Relaxed point defects in GeSi3Cd8O16 (C222)

Each is one defect in a periodic cell, named by the atoms that it adds and removes. Nearby atoms may have rearranged, and its site needn't be the most stable one. Unless it was free, the lattice is the bulk crystal's, which may come from another functional.

One interstitial Ge atom (Cd24Ge4O48Si9, charge +4), loosely relaxed in r2SCAN:
85
Lattice="0 0 9.877 -9.0888 -5.9428 0 9.0888 -5.9428 0" pbc="T T T"
Ge 8.84 -5.798 0.124
Cd 3.301 -2.993 0.544
O 4.658 -4.828 0.685
Cd -1.662 -3.16 0.735
O -3.905 -7.954 0.846
O 0.813 -10.6 0.976
Cd 1.966 -8.634 1.126
O -2.178 -5.552 1.132
O 2.361 -6.484 1.216
O 1.761 -1.692 1.319
O -0.984 -0.924 1.298
O 5.491 -8.112 1.352
O -5.299 -4.02 1.368
O 0.303 -3.798 1.475
O -2.167 -9.856 1.607
O -0.298 -8.033 1.668
Cd 0.042 -5.893 1.942
Cd -6.33 -5.819 1.861
Cd 6.089 -6.072 1.973
Si -4.479 -3.041 2.421
Si 1.257 -2.852 2.401
Si -1.342 -8.861 2.64
O 2.593 -3.676 2.9
O 3.523 -8.114 3.284
Cd -3.019 -5.925 3.257
Cd 3.046 -5.867 3.293
Cd 9.032 -5.931 3.285
O -2.381 -7.984 3.544
O -3.534 -3.806 3.499
O 0.519 -2.164 3.674
O -0.535 -9.747 3.757
O -5.194 -6.76 3.765
O 5.118 -5.064 3.885
O -7.071 -5.003 3.902
O 7.027 -6.821 3.988
O 1.014 -6.727 3.993
O -0.959 -5.076 4.009
Cd -4.502 -8.851 4.071
Cd 1.492 -8.852 4.317
Cd -1.521 -2.98 4.38
Si -6.082 -5.906 4.864
Si 6.057 -5.913 4.938
Si 0.022 -5.906 5.013
Cd -4.539 -2.978 5.5
Cd 1.532 -2.908 5.564
Cd -1.558 -8.854 5.813
O 5.083 -6.816 5.888
O -7.07 -6.729 5.886
O -5.1 -5.074 5.863
O 7 -5.067 5.99
O 1.007 -5.002 5.975
O -0.867 -6.762 6.109
O 3.562 -3.803 6.123
O 2.509 -8.107 6.203
O -3.681 -7.984 6.331
O -2.528 -3.806 6.381
Cd -0.015 -11.812 6.59
Cd -3.042 -5.925 6.613
Cd 3.079 -5.929 6.601
O -0.5 -2.169 6.585
O 0.437 -9.622 6.98
Si 4.372 -2.92 7.239
Si 1.774 -8.798 7.477
Si -1.577 -3.041 7.455
Cd 6.031 -6.078 7.902
Cd -6.1 -5.898 7.934
Cd 0.264 -5.825 8.014
O -5.755 -8.037 8.218
O 5.206 -3.914 8.265
O 2.731 -9.745 8.396
O -0.755 -4.021 8.505
O -2.458 -2.172 8.528
O 1.274 -7.636 8.558
O 4.018 -6.873 8.585
O -3.876 -5.555 8.74
O 0.669 -0.554 8.663
Cd 1.07 -2.702 8.766
O 2.223 -4.665 8.886
O -2.139 -7.954 9.021
Cd -4.395 -3.164 9.141
O -1.624 -10.776 9.187
Cd -0.257 -8.94 9.351
Ge 3.282 -5.796 9.752
Ge -3.024 -9.502 9.873
Ge -3.023 -6.604 9.873

One interstitial Ge atom (Cd24Ge4O48Si9, charge +2), loosely relaxed in r2SCAN:
85
Lattice="0 0 9.877 -9.0888 -5.9428 0 9.0888 -5.9428 0" pbc="T T T"
Ge -3.011 -5.966 0.025
Ge 3.048 -5.93 0.005
Ge -9.065 -5.941 0.067
Cd -4.216 -8.844 0.294
Cd -1.607 -2.951 0.623
Cd 1.632 -8.924 0.748
O 4.172 -4.908 0.911
O 0.997 -10.954 1.216
O -4.024 -6.876 1.164
O 2.079 -6.811 1.2
O -2.032 -5.038 1.155
O -0.983 -0.909 1.2
O 0.409 -3.759 1.294
O 5.369 -8.008 1.437
O -0.554 -8.012 1.477
O -5.348 -3.999 1.467
O -2.415 -9.762 1.632
O 2.466 -2.239 1.646
Cd 6.115 -5.984 1.806
Cd -6.058 -6.051 1.886
Cd -0.001 -5.89 1.869
Si -4.524 -3.027 2.496
Si 1.283 -3.048 2.462
Si -1.412 -8.868 2.576
Cd 4.024 -3.729 2.802
Cd -2.904 -5.756 3.146
Cd -9.055 -5.921 3.225
Cd 2.708 -6.323 3.364
O 1.96 -4.219 3.398
O -3.451 -3.685 3.54
O 0.498 -2.125 3.546
O -0.47 -9.728 3.59
O 3.5 -8.32 3.559
O -2.297 -7.896 3.632
O 4.793 -5.694 3.632
O -6.902 -5.276 3.931
O 0.726 -7.049 4.04
O -0.886 -5.015 3.96
O -4.745 -6.719 4.121
O 7.187 -6.54 4.222
Cd 1.583 -9.121 4.375
Cd -1.504 -2.832 4.367
Ge -3.891 -8.46 4.516
Si 5.891 -5.768 4.837
Si -5.913 -5.972 5.031
Si -0.058 -5.974 4.989
O 6.251 -4.238 5.3
Cd 1.57 -3.076 5.537
Cd 4.612 -8.795 5.632
Cd -1.17 -8.91 5.764
O -6.801 -6.948 5.994
O -1.065 -6.758 6.037
O 0.969 -5.174 5.98
O 5.231 -6.616 6.076
O -5.149 -4.958 6.054
O -3.733 -7.903 6.269
O 3.567 -3.87 6.339
O 2.513 -8.114 6.409
O -2.466 -3.705 6.368
O 0.676 -9.921 6.487
O -0.452 -2.124 6.459
Cd -8.822 -6.092 6.816
Cd 3.02 -5.963 6.754
Cd -3.017 -5.806 6.751
Si 4.526 -2.994 7.294
Si -1.483 -2.946 7.44
Si 1.612 -8.96 7.481
Cd -0.009 -5.96 8.049
Cd -5.962 -5.953 8.098
Cd 6.04 -5.946 8.102
O 5.63 -3.802 8.203
O -5.418 -8.083 8.406
O 0.645 -8.045 8.432
O -0.645 -3.91 8.449
O -2.378 -2.046 8.482
O 2.478 -9.818 8.563
O -0.968 -11.017 8.746
O 4.009 -6.886 8.75
O -3.957 -5.026 8.741
O -2.06 -6.936 8.771
O 2.011 -5.056 8.756
O 1.106 -0.906 8.87
Cd 1.513 -3.005 9.222
Cd -1.319 -8.923 9.284
Cd -4.517 -2.985 9.263

One interstitial Ge atom (Cd24Ge4O48Si9, charge +3, atomic moments summing to 0.8 μB), loosely relaxed in r2SCAN:
85
Lattice="0 0 9.877 -9.0888 -5.9428 0 9.0888 -5.9428 0" pbc="T T T"
Ge -3.001 -5.96 0.044
Ge 0.008 -11.864 0.076
Cd -4.19 -8.844 0.273
Cd -1.587 -2.95 0.646
Cd 1.627 -8.904 0.722
O 4.146 -4.906 0.902
O 2.029 -6.779 1.146
O 0.97 -10.917 1.221
O -4.026 -6.879 1.177
O -2.043 -5.03 1.19
O -0.998 -0.889 1.207
O 0.45 -3.764 1.289
O -0.633 -8.029 1.49
O 5.406 -8.04 1.465
O -5.388 -3.97 1.473
O -2.526 -9.768 1.735
O 2.503 -2.23 1.691
Cd -6.09 -6.028 1.821
Cd 6.075 -6.001 1.791
Cd -0.032 -5.899 1.864
Si -4.523 -3.043 2.507
Si 1.294 -3.04 2.474
Si -1.452 -8.892 2.608
Cd 4.046 -3.635 2.754
Cd 0.019 -11.869 3.227
Cd -2.947 -5.823 3.168
Cd 2.7 -6.29 3.296
O 2.01 -4.17 3.432
O 0.458 -2.13 3.53
O -0.468 -9.729 3.605
O 3.544 -8.263 3.568
O 4.756 -5.549 3.633
O -3.491 -3.766 3.552
O -2.358 -7.942 3.691
O -6.853 -5.328 3.909
O 0.743 -7.062 4.027
O -0.888 -5.03 3.95
O -4.83 -6.988 4.149
O 7.131 -6.532 4.199
Cd 1.636 -9.146 4.329
Cd -1.54 -2.847 4.35
Ge -3.833 -8.549 4.724
Si 5.862 -5.738 4.82
Si -5.923 -6.065 5.031
Si -0.032 -5.975 4.972
O 6.269 -4.186 5.273
Cd 1.53 -3.059 5.535
Cd 4.597 -8.82 5.645
Cd -1.068 -8.889 5.761
O -6.846 -6.955 6.034
O -1.033 -6.745 6.038
O 1.005 -5.17 5.955
O -5.072 -5.057 5.986
O 5.201 -6.561 6.065
O 3.675 -3.758 6.176
O 2.542 -8.118 6.388
O -3.648 -7.872 6.391
O -2.487 -3.668 6.369
O 0.725 -9.941 6.467
O -0.467 -2.11 6.455
Cd 3.045 -5.929 6.697
Cd -8.842 -6.087 6.847
Cd -2.961 -5.768 6.782
Si 4.524 -2.976 7.326
Si -1.487 -2.933 7.443
Si 1.647 -8.965 7.462
Cd 0.025 -5.959 8.038
Cd -5.954 -5.959 8.087
Cd 6.03 -5.97 8.125
O 5.585 -3.841 8.215
O -5.471 -8.113 8.413
O 0.667 -8.051 8.405
O -0.648 -3.919 8.432
O 2.508 -9.823 8.545
O -2.365 -2.046 8.507
O 4.003 -6.899 8.742
O 2.062 -5.023 8.666
O -0.985 -10.996 8.752
O -2.036 -6.924 8.796
O -3.958 -5.035 8.756
O 1.104 -0.888 8.896
Cd 1.473 -3.004 9.204
Cd -1.295 -8.903 9.267
Cd -4.509 -2.989 9.277
Ge 3.037 -5.912 9.841

O in place of one Cd atom (Cd23Ge3O49Si9, charge -2), loosely relaxed in r2SCAN:
84
Lattice="0 0 9.877 -9.0888 -5.9428 0 9.0888 -5.9428 0" pbc="T T T"
Ge -3.087 -5.878 0.015
Ge 0.058 -11.772 0.06
Cd 4.588 -3.003 0.604
Cd -1.616 -2.871 0.593
O 1.979 -8.251 1.015
O 1.919 -6.762 1.111
O -2.104 -4.929 1.145
O 1.088 -10.97 1.235
O -3.998 -6.888 1.15
O 3.974 -5.075 1.199
O -0.984 -0.834 1.16
O 0.593 -3.847 1.401
O 2.478 -2.172 1.406
O -2.54 -9.779 1.482
O 5.518 -8.002 1.541
O -0.906 -7.82 1.517
O -5.046 -4.158 1.656
Cd -6.088 -6.035 1.849
Cd -0.108 -5.857 1.848
Cd 6.074 -5.926 1.903
Si 1.527 -3.004 2.447
Si -1.674 -8.848 2.501
Si -4.381 -3.012 2.579
Cd 1.5 -8.963 3.115
Cd 0.005 -11.867 3.183
Cd 3.043 -5.984 3.237
Cd -3.085 -5.904 3.167
O -0.645 -9.732 3.418
O 3.645 -8.09 3.478
O 2.447 -3.874 3.49
O 0.604 -2.112 3.466
O -2.588 -8.051 3.604
O -3.447 -3.761 3.702
O -5.169 -6.843 3.904
O 0.945 -6.847 3.864
O -7.031 -5.049 3.927
O -0.907 -5.042 3.89
O 7.056 -6.769 3.985
O 5.107 -5.09 3.966
Cd 4.518 -2.981 4.336
Cd -1.452 -2.943 4.345
Si 0.018 -5.968 4.878
Si -6.089 -5.933 4.913
Si 6.07 -5.936 4.991
Cd -1.448 -8.9 5.579
Cd 1.521 -2.981 5.557
Cd 4.485 -8.935 5.664
O -7.024 -6.817 5.927
O -0.997 -6.765 5.882
O -5.071 -5.133 5.913
O 0.975 -5.102 5.895
O 5.138 -6.833 5.985
O 6.971 -5.037 6.011
O 0.48 -9.774 6.277
O 3.558 -3.846 6.333
O -0.504 -2.109 6.343
O 2.534 -8.074 6.37
O -3.589 -8.103 6.457
O -2.445 -3.808 6.459
Cd 3.043 -5.993 6.706
Cd -3.037 -5.943 6.747
Cd 0 -11.843 6.768
Si 1.466 -8.927 7.258
Si 4.497 -3.03 7.413
Si -1.455 -2.928 7.413
Cd -0.004 -5.884 7.936
Cd -6.064 -5.997 7.963
Cd 6.094 -5.943 8.089
O 0.612 -7.909 8.203
O 2.227 -9.965 8.254
O -5.513 -8.058 8.417
O -0.531 -3.839 8.421
O 5.252 -4.003 8.476
O -2.214 -1.95 8.453
O 2.102 -5.016 8.701
O -0.977 -10.84 8.835
O 4.045 -6.988 8.819
O -2.053 -6.781 8.756
O -4.131 -4.983 8.779
O 0.951 -0.879 8.759
Cd 1.492 -2.952 9.234
Cd -1.086 -8.736 9.374
Cd 3.765 -9.081 9.563
Ge 3.079 -5.942 9.833

O in place of one Cd atom (Cd23Ge3O49Si9, charge -4), loosely relaxed in r2SCAN:
84
Lattice="0 0 9.877 -9.0888 -5.9428 0 9.0888 -5.9428 0" pbc="T T T"
Cd -0.087 -6.081 0.26
Cd 1.495 -8.889 0.69
Cd -1.56 -3.038 0.698
Cd 4.463 -2.961 0.816
O 2.127 -6.844 1.046
O 0.973 -11.01 1.123
O -2.065 -5.102 1.124
O -1.01 -0.963 1.127
O -4.104 -6.824 1.221
O -2.413 -9.854 1.362
O -0.597 -8.05 1.408
O 4.006 -5.103 1.355
O 0.572 -3.905 1.397
O 5.434 -8.084 1.462
O -5.524 -3.858 1.476
O 2.332 -2.037 1.492
Cd 5.992 -5.969 1.853
Cd -6.099 -5.939 1.9
Si -1.523 -8.941 2.407
Si 1.429 -3.005 2.446
Si 4.5 -8.94 2.509
Cd -2.911 -5.987 3.133
Cd 2.766 -5.997 3.071
Cd -0.07 -0.045 3.142
O -0.602 -9.822 3.448
O -2.534 -8.138 3.408
O 3.572 -8.074 3.541
O -3.659 -3.893 3.511
O 2.41 -3.817 3.488
O 0.459 -2.159 3.487
O 6.913 -6.921 3.851
O -5.16 -6.808 3.925
O -7.08 -5.089 3.935
O 5.123 -5.065 3.943
O 0.916 -6.896 3.991
O -1.043 -5.096 3.981
Cd 4.461 -3 4.344
Cd 1.441 -8.94 4.362
Cd -1.582 -3.048 4.354
Si -6.103 -5.951 4.938
Si -0.07 -5.996 4.928
Si 6.034 -6.006 4.897
Cd -1.645 -8.987 5.586
Cd 4.48 -8.915 5.646
Cd 1.448 -2.989 5.552
O 7.102 -5.195 5.834
O 0.855 -5.025 5.847
O -0.996 -6.946 5.868
O -7.057 -6.844 5.931
O 5.11 -6.85 5.935
O -5.21 -5.048 5.952
O -3.677 -8.114 6.232
O 0.578 -9.826 6.39
O -2.544 -3.901 6.434
O -0.659 -2.16 6.411
O 2.406 -8.042 6.475
O 3.482 -3.76 6.453
Cd -0.004 -0.059 6.719
Cd -2.899 -6.091 6.813
Cd 2.673 -5.87 6.847
Si 1.443 -8.93 7.469
Si -1.609 -3.018 7.46
Si 4.533 -2.99 7.52
Cd 6.015 -5.944 7.943
Cd -6.046 -5.892 8.002
O 5.823 -3.824 8.113
O -4.867 -7.596 8.42
O -2.557 -2.072 8.408
O 2.429 -9.803 8.461
O 0.484 -8.189 8.535
O -0.727 -3.818 8.552
O -0.94 -11.117 8.691
O 4.025 -6.697 8.722
O 1.523 -5.453 8.8
O -4.035 -4.89 8.79
O 1.086 -1.026 8.758
O -2.026 -6.832 8.851
O 3.473 -3.928 8.989
Cd 1.385 -3.194 9.12
Cd -1.512 -8.972 9.165
Cd 4.449 -8.778 9.257
Ge 3.028 -5.663 9.797
Ge -3.16 -5.958 9.873
Ge 0.04 -0.105 9.86

O in place of one Cd atom (Cd23Ge3O49Si9, charge -1, atomic moments summing to 0.8 μB), loosely relaxed in r2SCAN:
84
Lattice="0 0 9.877 -9.0888 -5.9428 0 9.0888 -5.9428 0" pbc="T T T"
Ge 0.034 -11.806 0.013
Ge -3.05 -5.938 0.017
Cd 4.588 -3.014 0.638
Cd -1.624 -2.898 0.578
O 2.042 -8.212 0.959
O 1.91 -6.876 0.984
O -2.111 -4.944 1.148
O -1.024 -0.868 1.092
O 1.036 -10.973 1.177
O -4.006 -6.891 1.156
O 3.934 -5.121 1.215
O 0.611 -3.879 1.417
O 2.471 -2.159 1.402
O -2.499 -9.769 1.507
O 5.437 -7.974 1.462
O -0.847 -7.827 1.54
O -5.099 -4.115 1.55
Cd -6.124 -5.986 1.814
Cd 6.084 -5.924 1.884
Cd -0.125 -5.85 1.906
Si 1.525 -2.991 2.448
Si -1.626 -8.839 2.54
Si -4.463 -2.987 2.515
Cd 0.013 -11.824 3.108
Cd -3.119 -5.886 3.169
Cd 3.062 -5.941 3.276
O 3.545 -8.074 3.402
O 0.595 -2.082 3.447
O -0.629 -9.713 3.504
O 2.441 -3.849 3.506
O -2.561 -8.022 3.616
O -3.505 -3.713 3.635
O -5.177 -6.851 3.885
O 0.941 -6.764 3.892
O 7.051 -6.754 3.931
O -7.015 -5.061 3.939
O -0.964 -5.034 3.932
O 5.112 -5.063 3.958
Cd 1.482 -8.903 4.1
Cd 4.525 -2.967 4.34
Cd -1.469 -2.917 4.305
Si -6.072 -5.955 4.919
Si -0.017 -5.923 4.926
Si 6.073 -5.938 4.958
Cd -1.524 -8.908 5.637
Cd 1.496 -2.96 5.561
Cd -4.53 -3.013 5.659
O -7.013 -6.818 5.943
O -0.973 -6.791 5.924
O 5.122 -6.844 5.929
O -5.05 -5.139 5.901
O 0.937 -5.061 5.938
O 6.981 -5.07 6.004
O 2.49 -8.071 6.243
O 0.521 -9.737 6.282
O 3.535 -3.836 6.333
O -0.557 -2.098 6.342
O -2.431 -3.856 6.416
O -3.584 -8.141 6.496
Cd 0.013 -11.846 6.719
Cd 3.03 -5.977 6.659
Cd -3.03 -5.982 6.753
Si 1.521 -8.904 7.288
Si 4.471 -3.053 7.44
Si -1.489 -2.955 7.399
Cd -6.064 -5.999 7.984
Cd 6.12 -5.956 8.048
Cd -0.016 -5.893 7.976
O 2.393 -9.897 8.222
O 0.696 -7.91 8.274
O -5.518 -8.062 8.441
O -0.554 -3.827 8.43
O -2.356 -2.037 8.422
O 5.178 -4.067 8.503
O 4.026 -6.966 8.708
O -4.052 -5.053 8.73
O 2.06 -5.016 8.708
O 0.942 -0.886 8.704
O -0.977 -10.854 8.774
O -2.003 -6.849 8.783
Cd 1.484 -2.944 9.243
Cd 4.12 -9.064 9.405
Cd -1.056 -8.779 9.414
Ge 3.122 -5.916 9.76

O in place of one Cd atom (Cd23Ge3O49Si9, charge -3, atomic moments summing to 0.9 μB), loosely relaxed in r2SCAN:
84
Lattice="0 0 9.877 -9.0888 -5.9428 0 9.0888 -5.9428 0" pbc="T T T"
Ge -3.175 -5.992 0.023
Cd -0.125 -6.05 0.482
Cd 4.399 -3.053 0.561
Cd 1.502 -8.917 0.686
Cd -1.614 -3.028 0.72
O 0.963 -11.005 1.126
O -1.009 -0.96 1.132
O -4.132 -6.933 1.172
O 2.064 -6.864 1.157
O -2.131 -5.103 1.167
O 4.062 -5.154 1.29
O -2.411 -9.852 1.368
O -0.594 -8.053 1.416
O 0.52 -3.94 1.41
O 2.268 -2.061 1.399
O 5.441 -8.09 1.464
O -5.498 -3.887 1.476
Cd -6.097 -5.984 1.864
Cd 6.029 -5.973 1.875
Si -1.525 -8.944 2.406
Si 1.419 -3.016 2.416
Si -4.571 -3.015 2.51
Cd 2.876 -5.968 3.133
Cd -0.042 -0.04 3.145
Cd -2.917 -5.981 3.183
O -2.508 -8.121 3.424
O 2.444 -3.796 3.434
O -0.597 -9.817 3.454
O 3.599 -8.081 3.542
O -3.628 -3.888 3.519
O 0.468 -2.166 3.468
O 6.943 -6.88 3.923
O -5.15 -6.798 3.907
O -7.065 -5.072 3.902
O 5.107 -5.069 3.935
O 0.976 -6.859 3.977
O -1.022 -5.089 4.045
Cd 4.514 -2.971 4.235
Cd 1.486 -8.914 4.339
Cd -1.563 -3.027 4.362
Si 0.016 -5.968 4.945
Si 6.023 -5.965 4.933
Si -6.095 -5.927 4.914
Cd -1.513 -8.95 5.52
Cd 1.501 -2.956 5.523
Cd 4.481 -8.893 5.648
O 0.964 -4.993 5.844
O -0.862 -6.931 5.92
O -7.055 -6.822 5.901
O 7.031 -5.111 5.904
O -5.207 -5.028 5.932
O 5.081 -6.806 5.965
O -3.522 -8.011 6.231
O 0.593 -9.818 6.391
O -2.549 -3.83 6.443
O 3.613 -3.73 6.364
O -0.621 -2.141 6.44
O 2.413 -8.026 6.46
Cd -0.025 -0.029 6.718
Cd -2.695 -5.997 6.841
Cd 2.8 -5.849 6.813
Si -4.455 -8.814 7.334
Si 1.465 -8.915 7.463
Si -1.596 -2.976 7.474
Cd -6.04 -5.886 7.956
Cd 5.972 -5.912 7.986
O 5.601 -3.788 8.296
O -5.111 -7.757 8.373
O -2.527 -2.038 8.444
O 2.453 -9.795 8.452
O 0.507 -8.187 8.55
O -0.752 -3.849 8.554
O -1.016 -11.074 8.704
O 3.999 -6.778 8.736
O 1.033 -0.939 8.72
O 1.439 -5.769 8.756
O -4.033 -4.962 8.764
O -2.035 -6.851 8.874
O 2.999 -4.201 9.019
Cd -1.522 -8.959 9.172
Cd 4.483 -8.846 9.243
Cd 1.229 -3.075 9.166
Ge 2.982 -5.838 9.863
Ge -0.005 -0.058 9.858

O in place of one Cd atom (Cd23Ge3O49Si9, charge +1, atomic moments summing to 0.9 μB), loosely relaxed in r2SCAN:
84
Lattice="0 0 9.877 -9.0888 -5.9428 0 9.0888 -5.9428 0" pbc="T T T"
Ge -0.004 -11.88 0.024
Cd -1.504 -2.962 0.564
Cd 4.513 -2.957 0.617
Cd 1.553 -8.88 0.847
O 1.011 -10.947 1.121
O -4.062 -6.829 1.142
O 4.084 -5.054 1.08
O -2.039 -5.037 1.097
O 2.019 -6.78 1.181
O -0.939 -0.933 1.2
O 5.548 -8.028 1.271
O -2.482 -9.718 1.377
O -5.407 -3.822 1.399
O 0.593 -3.839 1.393
O 2.444 -2.087 1.45
O -0.527 -8.053 1.57
Cd -0.033 -5.922 1.742
Cd -6.064 -5.91 1.841
Cd 6.125 -5.925 1.841
Si 1.514 -2.991 2.448
Si -4.424 -2.933 2.368
Si -1.554 -8.938 2.481
Cd -3.022 -5.963 3.122
Cd 3.153 -5.922 3.105
Cd -9.067 -5.951 3.216
O 3.882 -7.921 3.412
O -3.473 -3.847 3.367
O -0.838 -9.95 3.534
O -2.447 -8.027 3.521
O 2.432 -3.883 3.482
O 0.572 -2.14 3.501
O -7.028 -5.193 3.808
O 6.963 -6.873 3.932
O -0.733 -5.206 3.851
O 5.168 -5.021 3.884
O -5.064 -6.807 3.962
Cd -1.465 -3.032 4.221
Cd -4.522 -8.904 4.299
O 1.203 -6.922 4.307
Si 6.019 -5.968 4.918
Si -6.077 -5.917 4.909
O 1.393 -8.18 4.95
Si 0.001 -5.931 5.092
Cd 4.524 -8.902 5.385
Cd -1.441 -8.981 5.561
Cd 1.526 -2.927 5.563
O 4.974 -6.807 5.886
O -5.151 -4.977 5.879
O -6.996 -6.769 5.965
O -0.948 -6.83 6.024
O 6.933 -5.137 5.991
O 0.918 -5.008 6.049
O 2.153 -7.967 6.281
O -2.42 -3.883 6.261
O 3.571 -3.746 6.337
O -0.548 -2.149 6.331
O -3.544 -8.067 6.373
O 0.395 -9.856 6.602
Cd -3.076 -5.95 6.687
Cd 3.031 -5.83 6.723
Cd -0.072 -0.065 6.741
Si -1.533 -3 7.331
Si -4.544 -8.878 7.389
Si 1.359 -8.953 7.496
Cd -6.089 -5.893 7.982
Cd 6.006 -5.949 8.006
Cd -0.043 -5.937 8.12
O 2.511 -9.705 8.338
O -2.483 -2.095 8.311
O -5.439 -7.964 8.416
O -0.652 -3.85 8.426
O 5.384 -3.881 8.425
O 0.596 -8.011 8.575
O 3.911 -6.867 8.645
O -4.025 -5.044 8.675
O 2.005 -4.995 8.743
O 0.987 -0.885 8.731
O -1.089 -11.025 8.807
O -2.051 -6.897 8.759
Cd -4.531 -2.964 9.15
Cd -1.539 -8.948 9.238
Cd 1.519 -2.931 9.209
Ge -3.065 -5.949 9.852
Ge 3.015 -5.93 9.857

O in place of one Si atom (Cd24Ge3O49Si8, charge +2), loosely relaxed in r2SCAN:
84
Lattice="0 0 9.877 -9.0888 -5.9428 0 9.0888 -5.9428 0" pbc="T T T"
Ge -3.06 -5.918 0.01
Ge 3.029 -5.947 0.012
Cd 4.456 -2.963 0.688
Cd -1.465 -2.947 0.666
Cd 1.439 -8.856 0.953
O 1.034 -10.934 1.077
O -4.018 -6.871 1.148
O -2.086 -4.98 1.142
O -0.954 -0.881 1.137
O 2.001 -6.821 1.158
O 4.015 -5.032 1.157
O 5.481 -8.008 1.435
O -5.472 -3.818 1.413
O 0.594 -3.841 1.434
O 2.395 -2.054 1.41
O -2.426 -9.793 1.489
O -0.645 -7.967 1.506
Cd -6.05 -5.927 1.846
Cd -0.033 -5.889 1.892
Cd 6.066 -5.933 1.871
Si -1.532 -8.893 2.53
Si 4.56 -8.901 2.455
Si 1.511 -2.947 2.461
Cd -0.014 -11.871 3.152
Cd -3.04 -5.957 3.166
Cd 3.048 -5.925 3.183
O -0.553 -9.748 3.545
O 3.626 -8.047 3.504
O -3.573 -3.845 3.46
O 2.456 -3.82 3.484
O 0.577 -2.085 3.5
O -2.495 -8.053 3.561
O 6.996 -6.854 3.928
O -5.166 -6.811 3.904
O 5.142 -5.054 3.94
O -7.027 -5.029 3.949
O 1.007 -6.864 4.006
O -0.909 -5.123 3.959
Cd 1.563 -8.915 4.29
Cd -1.438 -2.996 4.255
Cd 4.501 -2.968 4.28
Si 6.072 -5.956 4.936
Si -6.077 -5.931 4.936
Si 0.034 -5.986 4.988
Cd -4.333 -3.039 5.488
Cd -1.645 -8.887 5.598
Cd 1.528 -2.989 5.572
O 7.064 -5.093 5.938
O -0.903 -6.855 6.02
O -7.053 -6.778 5.953
O 5.116 -6.82 5.961
O -5.108 -5.093 5.961
O 0.988 -5.114 5.995
O -3.643 -8.042 6.419
O -2.417 -3.902 6.404
O 3.577 -3.835 6.355
O -0.534 -2.184 6.356
O 2.724 -8.27 6.459
O 0.521 -9.58 6.558
Cd -3.021 -5.97 6.719
Cd 3.053 -5.939 6.74
Cd -0.043 -0.069 6.686
Si -1.47 -3.018 7.411
Si 4.499 -2.996 7.416
O 2.77 -8.936 7.617
O 0.974 -9.484 7.851
Cd -6.032 -5.994 7.956
Cd 0.005 -5.992 8.026
Cd 6.064 -5.964 8.008
O 5.401 -3.899 8.441
O -2.378 -2.099 8.423
O -5.514 -8.08 8.46
O -0.564 -3.879 8.466
O 0.434 -8.397 8.57
O -1.046 -10.993 8.708
O 4.054 -6.836 8.749
O 1.988 -5.104 8.727
O 1.051 -0.821 8.689
O -2.024 -6.823 8.758
O -4.153 -5.029 8.777
Cd 1.489 -2.973 9.201
Cd -1.739 -8.966 9.322
Cd -4.388 -2.904 9.28
Ge 0.001 -11.85 9.843

O in place of one Si atom (Cd24Ge3O49Si8, charge -2), loosely relaxed in r2SCAN:
84
Lattice="0 0 9.877 -9.0888 -5.9428 0 9.0888 -5.9428 0" pbc="T T T"
Ge -2.973 -5.98 0.027
Ge 3.011 -6.016 0.023
Ge 0.015 -0.051 0.025
Cd -1.549 -2.93 0.63
Cd 4.501 -3.009 0.689
Cd 1.487 -9.014 1.035
O 1.943 -6.874 1.141
O -1.157 -7.56 1.233
O -3.974 -6.902 1.169
O -7.967 -5.238 1.157
O 3.984 -5.085 1.178
O -2.112 -4.937 1.161
O -1.036 -0.899 1.153
O -2.452 -9.764 1.446
O 5.49 -7.989 1.445
O -5.358 -3.89 1.397
O 2.473 -2.108 1.442
O 0.575 -3.778 1.457
Cd -5.953 -5.977 1.862
Cd 6.089 -5.918 1.915
Cd -0.009 -5.838 1.874
Si -1.515 -8.722 2.31
Si -4.519 -2.955 2.449
Si 1.505 -2.905 2.495
O -0.101 -9.385 2.755
Cd -2.982 -5.939 3.191
Cd 2.968 -5.943 3.206
Cd 0.13 -11.608 3.392
O 3.55 -8.032 3.357
O -3.58 -3.771 3.529
O 2.426 -3.797 3.526
O 0.58 -1.996 3.49
O -2.356 -8.156 3.601
O -6.707 -5.054 3.846
O 0.872 -6.702 3.871
O 5.027 -5.137 3.949
O -4.943 -6.88 3.997
O 7.131 -6.603 3.992
O -1.023 -4.989 3.985
Cd -1.536 -2.834 4.314
Cd 4.591 -3.034 4.379
Cd 1.564 -8.852 4.475
Si -5.938 -5.972 4.943
Si -0.031 -5.875 4.948
Si 6.045 -5.893 5.001
O 0.154 -10.324 5.318
Cd -1.46 -8.899 5.599
Cd 4.486 -8.941 5.6
Cd 1.504 -2.947 5.585
O -6.928 -6.841 5.915
O 5.302 -6.946 5.974
O -0.912 -6.807 5.979
O -5.056 -5.13 6.036
O 0.89 -5.002 5.97
O 2.622 -7.952 6.11
O 6.674 -4.868 6.085
O -2.443 -3.857 6.382
O 3.584 -3.884 6.434
O -0.571 -2.103 6.41
O -3.618 -8.07 6.454
Cd 3.054 -6.01 6.639
Cd -3.018 -5.948 6.744
Cd -0.002 -11.845 6.753
Si -1.498 -3.018 7.416
Si 4.518 -3.002 7.455
O 1.272 -9.265 7.94
Cd 0.098 -6.101 8.009
Cd 6.047 -5.991 8.038
Cd -6.098 -5.939 8.024
O -0.58 -3.93 8.427
O -5.511 -8.056 8.466
O 5.4 -3.88 8.53
O -2.417 -2.146 8.464
O -2.009 -6.81 8.658
O 0.963 -0.962 8.7
O -1.012 -11.033 8.759
O 2.336 -9.81 8.765
O 0.541 -8.333 8.79
O 4.052 -6.876 8.766
O -4.069 -5.102 8.794
O 2.009 -5.104 8.756
Cd -1.63 -8.958 9.19
Cd -4.573 -3.008 9.203
Cd 1.486 -3.026 9.22
